Relaxed surfaces of Lu2Si4CN6 (P21/c)

Miller indices refer to the conventional cell with roughly a = 5.9 Å, b = 9.8 Å, c = 11.8 Å, beta = 119.7°. A slab's termination, or an adsorbate's site, needn't be the most stable one. Unless it was free, the lattice is the bulk crystal's, which may come from another functional.

A (010) slab (8 C, 16 Lu, 48 N and 32 Si atoms), relaxed in r2SCAN:
104
Lattice="5.8642 0 0 0.0384 10.2194 0 0 0 35.4247" pbc="T T F"
Si 4.329 7.687 8.008
N 0.111 7.525 8.15
N 3.69 9.202 8.302
N 3.395 6.352 8.385
Lu 1.499 9.187 8.697
Lu 4.047 4.245 9.005
Si 0.121 6.863 9.813
C 1.691 2.615 9.9
Si 4.347 9.481 9.948
N 0.016 0 9.973
N 0.035 5.157 9.985
Si 3.018 6.729 10.086
N 4.616 2.543 10.262
N 1.578 7.638 10.359
Si 0.22 1.656 10.507
Si 1.368 4.245 10.67
N 2.913 5.129 10.74
C 4.51 7.702 10.683
N 3.082 0.113 10.773
Si 3.104 1.845 10.786
Lu 1.389 9.404 11.963
Lu 4.521 4.172 12.157
N 0.451 1.36 12.268
N 0.919 4.088 12.372
N 3.127 2.34 12.488
Si 4.417 7.659 12.547
Si 1.475 2.562 13.001
N 2.776 7.873 13.085
N 4.95 6.146 13.224
N 5.448 8.861 13.278
Lu 1.376 6.03 13.498
Lu 4.48 0.875 13.628
Si 2.775 8.406 14.755
N 2.753 10.123 14.769
C 1.341 2.538 14.859
N 2.913 5.106 14.875
Si 4.449 5.932 14.89
Si 5.747 8.608 14.992
N 4.254 2.572 15.169
N 1.314 7.687 15.33
Si 2.822 3.487 15.501
N 5.812 0.003 15.624
Si 1.5 0.809 15.594
N 5.705 5.022 15.647
C 4.267 7.657 15.638
Si 5.719 3.301 15.719
Lu 1.563 5.977 16.84
Lu 4.316 0.952 17.019
N 2.548 3.734 17.218
N 2.014 1.006 17.258
N 5.734 2.797 17.398
Si 4.396 7.687 17.493
Si 1.507 2.532 17.932
N 0.169 7.422 18.027
N 3.355 6.485 18.207
N 3.889 9.214 18.166
Lu 1.586 9.267 18.405
Lu 4.339 4.243 18.584
Si 0.184 6.918 19.706
C 1.636 2.562 19.786
N 0.198 5.197 19.777
Si 4.402 9.41 19.83
N 0.091 10.216 19.801
Si 3.08 6.732 19.923
N 4.589 2.532 20.095
N 1.649 7.647 20.255
Si 0.156 1.611 20.432
Si 1.454 4.288 20.535
N 2.99 5.113 20.55
C 4.562 7.682 20.566
N 3.15 0.096 20.655
Si 3.127 1.813 20.67
Lu 1.423 9.345 21.797
Lu 4.527 4.19 21.926
N 0.454 1.358 22.147
N 0.952 4.073 22.2
N 3.126 2.346 22.34
Si 4.427 7.658 22.424
Si 1.485 2.56 22.878
N 2.776 7.879 22.937
N 4.984 6.132 23.053
N 5.451 8.859 23.157
Lu 1.381 6.047 23.268
Lu 4.513 0.816 23.462
Si 2.799 8.375 24.639
C 1.393 2.518 24.742
N 2.99 5.09 24.685
N 2.821 10.106 24.652
Si 4.535 5.974 24.755
Si 5.682 8.563 24.918
N 4.324 2.581 25.066
N 1.287 7.677 25.163
Si 2.885 3.49 25.339
N 5.868 5.062 25.44
N 5.848 0 25.452
Si 1.555 0.739 25.476
C 4.212 7.604 25.525
Si 5.782 3.356 25.612
Lu 1.856 5.974 26.419
Lu 4.404 1.032 26.728
N 2.508 3.868 27.04
N 2.213 1.017 27.123
N 5.792 2.694 27.275
Si 1.573 2.532 27.417

A (001) slab (8 C, 16 Lu, 48 N and 32 Si atoms), relaxed in r2SCAN with the first 58 atoms held:
104
Lattice="5.8642 0 0 0 9.8703 0 0 0 35.664" pbc="T T F"
Si 4.411 2.115 11.91
N 0.174 6.967 12.631
N 2.863 2.107 12.715
N 2.963 7.764 12.73
N 5.651 2.903 12.813
Si 1.414 7.755 13.535
Lu 4.302 5.798 13.589
Lu 4.475 9.159 13.663
N 0.907 9.421 13.73
N 2.497 4.44 14.098
Si 2.776 2.724 14.336
Si 5.668 2.945 14.532
N 5.682 4.616 15.055
Si 1.419 0.222 15.255
C 1.296 2.076 15.287
N 4.205 2.38 15.254
Si 1.456 5.157 15.3
C 1.579 7.011 15.267
N 4.534 7.315 15.3
N 3.056 9.551 15.5
Si 3.07 7.88 16.022
Si 0.099 7.659 16.218
N 0.378 9.376 16.456
N 1.968 4.485 16.824
Lu 4.264 4.224 16.892
Lu 4.437 0.863 16.965
Si 1.46 2.82 17.02
N 3.087 7.839 17.741
N 5.775 2.828 17.825
N 0.012 7.042 17.839
N 2.7 2.032 17.923
Si 4.327 7.05 18.644
Lu 1.35 9.007 18.699
N 3.82 5.385 18.84
Lu 1.524 5.646 18.772
N 5.41 0.495 19.208
Si 5.688 2.211 19.446
Si 2.717 1.99 19.642
N 2.731 0.319 20.164
N 1.253 2.556 20.364
C 4.208 2.859 20.397
Si 4.332 4.713 20.364
N 1.583 7.491 20.41
C 4.492 7.794 20.377
Si 4.368 9.648 20.409
N 0.105 5.255 20.609
Si 0.119 6.926 21.132
Si 3.012 7.146 21.328
N 3.291 5.43 21.566
N 4.88 0.45 21.934
Lu 1.312 0.711 22.001
Si 4.373 2.115 22.129
Lu 1.486 4.072 22.075
N 2.824 2.107 22.934
N 0.136 6.967 22.851
N 2.925 7.764 22.949
N 5.613 2.903 23.033
Si 1.376 7.755 23.754
N 0.384 6.998 7.699
N 1.447 2.938 8.218
Lu 1.546 5.185 8.394
N 3.766 5.489 8.536
Si 4.846 6.789 8.544
Lu 1.364 8.923 8.514
N 5.77 0.518 9.04
Si 0.168 2.236 9.286
N 2.923 0.44 9.432
Si 2.628 2.184 9.387
C 4.312 2.904 10.021
Si 4.477 9.756 10.003
Si 4.336 4.756 10.066
C 4.55 7.864 10.077
N 0.138 5.352 10.277
N 1.616 7.791 10.366
N 1.334 2.367 10.579
Si 0.192 7.004 10.916
Si 3.072 7.205 11.087
N 3.311 5.47 11.287
N 4.838 0.439 11.639
Lu 1.4 0.5 11.669
Lu 1.52 4.052 11.944
Lu 4.267 5.819 23.72
N 0.949 9.432 24.025
Lu 4.387 9.371 23.995
N 2.476 4.4 24.377
Si 2.716 2.665 24.577
Si 5.596 2.866 24.748
N 4.454 7.503 25.085
N 4.172 2.079 25.298
N 5.649 4.519 25.387
C 1.237 2.006 25.587
Si 1.451 5.114 25.598
C 1.475 6.966 25.643
Si 1.31 0.114 25.661
N 2.865 9.43 26.232
Si 3.159 7.687 26.277
Si 5.619 7.635 26.378
N 0.018 9.353 26.624
Lu 4.424 0.947 27.15
Si 0.942 3.081 27.12
N 2.021 4.381 27.128
Lu 4.242 4.685 27.27
N 4.341 6.932 27.446
N 5.404 2.872 27.965

A (021) slab (12 C, 24 Lu, 72 N and 48 Si atoms), relaxed in r2SCAN:
156
Lattice="5.8642 0 0 0.0769 22.6973 0 0 0 30.0801" pbc="T T F"
C 3.59 21.563 7.987
N 2.762 18.94 8.06
Si 4.145 19.866 8.083
N 5.519 19.35 8.923
Lu 4.83 14.85 9.053
C 1.116 16.608 9.183
Si 2.604 17.709 9.24
N 3.73 1.518 9.319
Lu 1.634 20.541 9.332
Si 4.335 22.559 9.292
N 4.779 5.577 9.41
N 5.386 12.649 9.426
Lu 1.541 1.491 9.492
N 4.098 16.852 9.471
Si 4.369 11.345 9.591
Si 5.588 17.748 9.62
N 2.734 11.531 9.679
N 0.177 22.492 9.772
Si 0.224 4.77 10.161
N 0.168 3.062 10.288
Si 3.364 5.134 10.311
Lu 4.794 7.702 10.369
N 4.937 10.011 10.449
N 2.884 14.435 10.379
N 3.399 21.694 10.546
Si 4.416 2.376 10.627
Si 1.526 15.522 10.596
N 0.98 7.934 10.695
N 2.406 18.814 10.695
Lu 1.377 10.064 10.877
Si 2.761 12.812 10.916
Si 5.766 13.034 11.122
N 5.859 14.752 11.062
N 3.389 3.669 11.169
N 5.612 18.026 11.373
Si 0.128 0.027 11.543
N 3.223 6.404 11.466
N 1.599 0.975 11.713
N 0.597 5.344 11.746
Lu 4.297 19.846 11.731
Si 1.56 6.819 11.825
N 1.339 12.374 11.788
Lu 4.217 16.218 11.85
Si 3.034 0.009 11.924
Si 1.41 18.069 11.909
C 4.553 1.118 12.041
N 1.973 16.427 12.045
Si 4.449 10.53 12.144
C 4.273 12.407 12.06
Lu 1.486 3.177 12.433
N 0.2 21.228 12.367
N 2.934 9.822 12.516
N 5.766 10.023 13.117
Lu 4.541 5.415 13.217
N 2.923 21.617 13.263
Si 1.4 20.772 13.511
C 1.409 7.473 13.579
C 1.582 18.896 13.578
Si 4.495 1.886 13.719
Si 4.363 13.249 13.734
N 3.825 14.907 13.689
N 5.531 3.292 13.839
Si 2.872 8.614 13.764
N 4.303 7.638 13.855
Lu 1.577 11.439 13.871
Lu 1.509 15.104 13.852
N 4.533 19.009 13.884
Si 5.774 8.53 13.996
N 2.851 2.322 14.094
N 0.125 13.219 14.356
Si 0.095 18.305 14.569
N 2.812 5.072 14.673
N 5.871 16.568 14.717
Si 3.07 18.582 14.688
N 3.323 12.478 14.893
Lu 4.465 21.286 14.872
N 5.024 0.819 14.976
Si 1.577 6.242 14.986
Si 4.326 15.838 15.094
N 0.879 21.26 15.105
Lu 1.438 0.793 15.209
N 2.58 9.602 15.187
Si 2.832 3.497 15.392
N 0.032 5.512 15.363
N 3.091 17.007 15.407
Si 5.807 3.774 15.511
N 5.778 8.86 15.724
N 3.051 19.757 15.987
Si 0.128 13.549 16.084
N 1.369 3.07 16.196
Lu 4.393 6.976 16.228
Lu 4.326 10.64 16.209
N 1.6 14.441 16.225
N 0.372 18.787 16.242
Si 1.539 8.83 16.346
Si 3.031 13.465 16.316
N 2.078 7.172 16.392
Si 1.408 20.193 16.362
C 4.321 3.184 16.502
C 4.494 14.606 16.501
Si 4.502 1.307 16.569
N 2.98 0.463 16.817
Lu 1.362 16.664 16.863
N 0.136 12.056 16.963
N 2.969 12.257 17.564
Lu 4.417 18.902 17.647
N 5.703 0.851 17.713
Si 1.454 11.549 17.936
N 3.93 5.653 18.035
C 1.63 9.672 18.02
C 1.349 20.961 18.039
Si 4.493 4.011 18.171
Lu 1.685 5.861 18.231
Si 2.869 22.07 18.156
Lu 1.605 2.234 18.349
N 4.564 9.705 18.292
Si 4.343 15.26 18.255
N 5.305 16.735 18.334
N 4.303 21.105 18.367
Si 5.774 22.052 18.537
N 2.68 15.675 18.614
N 0.291 4.053 18.707
N 2.514 18.411 18.911
N 0.044 7.327 19.019
Si 0.136 9.045 18.958
Si 3.141 9.268 19.164
Lu 4.526 12.015 19.203
N 3.497 3.266 19.385
N 4.922 14.145 19.385
N 2.503 0.385 19.534
Si 4.377 6.557 19.484
Si 1.487 19.703 19.453
N 0.966 12.068 19.631
N 3.018 7.645 19.701
Lu 1.108 14.378 19.711
Si 2.539 16.945 19.769
N 5.735 19.017 19.793
Si 5.679 17.309 19.919
N 5.803 22.285 20.308
N 3.168 10.548 20.401
Si 0.314 4.331 20.46
Si 1.534 10.735 20.489
N 1.805 5.227 20.609
Lu 4.361 20.588 20.589
Lu 4.268 1.538 20.748
N 0.516 9.43 20.654
N 1.124 16.502 20.671
Si 3.298 4.37 20.84
N 2.173 20.561 20.761
Si 1.645 22.218 20.788
C 4.786 5.471 20.897
Lu 1.072 7.229 21.027
N 0.384 2.73 21.158
Si 1.758 2.213 21.998
N 3.141 3.14 22.02
C 2.313 0.516 22.093
